Relaxed crystal structures

RuSe2 (Pnnm), relaxed in r2SCAN:
{"group": "Pnnm", "cell": {"a": 4.902, "b": 5.984, "c": 3.762}, "sites": [["Ru", "2a", 0, 0, 0], ["Se", "4g", 0.2091, 0.374, 0]]}
